Relaxed point defects in RuMo2Te4 (P-1)

Each is one defect in a periodic cell, named by the atoms that it adds and removes. Nearby atoms may have rearranged, and its site needn't be the most stable one. Unless it was free, the lattice is the bulk crystal's, which may come from another functional.

One Mo vacancy (Mo19Ru10Te40), relaxed in r2SCAN+rVV10:
69
Lattice="-7.6554 -0.4966 7.1118 -22.3647 6.5276 7.2307 1.2312 -13.583 -6.8137" pbc="T T T"
Mo -2.292 -12.047 -3.909
Ru -0.939 -9.639 -3.689
Ru -4.594 -10.976 -2.972
Mo -3.265 -8.596 -2.738
Te -7.131 -11.872 -2.399
Te -3.987 -6.041 -1.718
Mo -9.417 -10.695 -1.441
Te -8.069 -8.355 -1.26
Te -15.266 -8.372 -1.162
Te -4.569 -9.739 -0.609
Te -11.835 -9.611 -0.568
Te -8.537 -11.501 1.13
Te -8.939 -4.471 1.058
Te -16.156 -4.416 1.159
Te -5.51 -5.719 1.622
Te -12.71 -5.717 1.75
Te -19.734 -5.721 1.834
Mo -4.169 -3.384 1.8
Mo -11.36 -3.384 1.917
Te -2.812 -1.016 1.889
Mo -10.959 -10.42 2.009
Te -10.001 -1.011 2.008
Te -9.607 -8.048 2.112
Te -16.761 -8.028 2.207
Te -6.454 -2.196 2.761
Te -20.778 -2.305 2.927
Te -13.648 -2.202 2.872
Te -13.237 -9.227 2.973
Mo -10.695 1.545 3.022
Mo -10.347 -5.51 3.133
Mo -17.502 -5.482 3.229
Ru -9 -3.102 3.329
Ru -15.772 -10.136 3.524
Ru -16.197 -3.103 3.471
Ru -13.003 2.62 3.961
Ru -19.747 -4.433 4.136
Ru -12.648 -4.431 4.073
Mo -18.457 -2.085 4.335
Mo -11.311 -2.029 4.264
Mo -18.073 -9.063 4.472
Te -8.014 -5.341 4.517
Te -15.535 1.678 4.516
Te -22.313 -5.383 4.694
Te -15.171 -5.356 4.661
Te -12.01 0.523 5.278
Te -19.185 0.48 5.369
Te -18.778 -6.549 5.519
Mo -10.294 -4.157 5.479
Mo -17.817 2.857 5.469
Te -25.968 -6.544 5.597
Mo -17.453 -4.171 5.587
Mo -24.593 -4.196 5.686
Te -8.972 -1.805 5.65
Te -16.172 -1.816 5.82
Te -23.278 -1.828 5.865
Te -12.723 -3.063 6.347
Te -20.236 3.955 6.35
Te -19.88 -3.099 6.459
Te -16.944 2.081 8.054
Te -24.113 2.051 8.16
Te -13.513 0.809 8.625
Te -20.683 0.831 8.748
Mo -19.359 3.184 8.93
Te -25.004 -1.575 9.208
Te -21.632 4.4 9.867
Mo -25.514 1.007 10.232
Ru -24.168 3.426 10.436
Ru -27.829 2.093 11.178
Mo -26.485 4.494 11.377
